Relaxed crystal structures

CdAl2S4 (I-4), relaxed in HSEsol:
{"group": "I-4", "cell": {"a": 5.556, "c": 10.104}, "sites": [["Cd", "2a", 0, 0, 0], ["Al", "2b", 0, 0, 0.5], ["Al", "2c", 0, 0.5, 0.25], ["S", "8g", 0.2639, 0.2781, 0.134]]}

Na2CdSiS4 (I-4), relaxed in HSEsol:
{"group": "I-4", "cell": {"a": 6.278, "c": 9.608}, "sites": [["Na", "2a", 0, 0, 0], ["Na", "2c", 0, 0.5, 0.25], ["Cd", "2b", 0, 0, 0.5], ["Si", "2d", 0, 0.5, 0.75], ["S", "8g", 0.1907, 0.2856, 0.6336]]}

K2CdSiS4 (I-42m), relaxed in HSEsol:
{"group": "I-42m", "cell": {"a": 7.626, "c": 6.445}, "sites": [["K", "4c", 0, 0.5, 0], ["Cd", "2b", 0, 0, 0.5], ["Si", "2a", 0, 0, 0], ["S", "8i", 0.1568, 0.1568, 0.2041]]}

Rb2CdSiS4 (I-42m), relaxed in HSEsol:
{"group": "I-42m", "cell": {"a": 7.885, "c": 6.508}, "sites": [["Rb", "4c", 0, 0.5, 0], ["Cd", "2b", 0, 0, 0.5], ["Si", "2a", 0, 0, 0], ["S", "8i", 0.1508, 0.1508, 0.2044]]}

MgCdSiS4 (I-4), relaxed in HSEsol:
{"group": "I-4", "cell": {"a": 5.895, "c": 9.5}, "sites": [["Cd", "2a", 0, 0, 0], ["Mg", "2b", 0, 0, 0.5], ["Si", "2c", 0, 0.5, 0.25], ["S", "8g", 0.2256, 0.2847, 0.1397]]}

BaCdSiS4 (I222), relaxed in HSEsol:
{"group": "I222", "cell": {"a": 7.704, "b": 7.525, "c": 6.212}, "sites": [["Ba", "2b", 0.5, 0, 0], ["Cd", "2c", 0, 0, 0.5], ["Si", "2a", 0, 0, 0], ["S", "8k", 0.1563, 0.1628, 0.2038]]}

MgCdSiS4 (I-4), relaxed in HSEsol:
{"group": "I-4", "cell": {"a": 5.333, "c": 10.954}, "sites": [["Mg", "2a", 0, 0, 0], ["Si", "2b", 0, 0, 0.5], ["Cd", "2c", 0, 0.5, 0.25], ["S", "8g", 0.2991, 0.2557, 0.1181]]}

K2CdSiS4 (C222), relaxed in HSEsol:
{"group": "C222", "cell": {"a": 13.194, "b": 5.366, "c": 5.292}, "sites": [["K", "4k", 0.25, 0.25, 0.7452], ["Cd", "2c", 0.5, 0, 0.5], ["Si", "2a", 0, 0, 0], ["S", "8l", 0.1033, 0.2178, 0.2174]]}

K2CdSiS4 (C2), relaxed in HSEsol:
{"group": "C2", "cell": {"a": 8.043, "b": 10.193, "c": 6.209, "beta": 121.18}, "sites": [["K", "2a", 0, 0.37, 0], ["K", "2b", 0, 0.6299, 0.5], ["Cd", "2b", 0, 0.0171, 0.5], ["Si", "2a", 0, -0.0142, 0], ["S", "4c", 0.1873, 0.1069, 0.935], ["S", "4c", 0.1764, 0.8781, 0.3378]]}
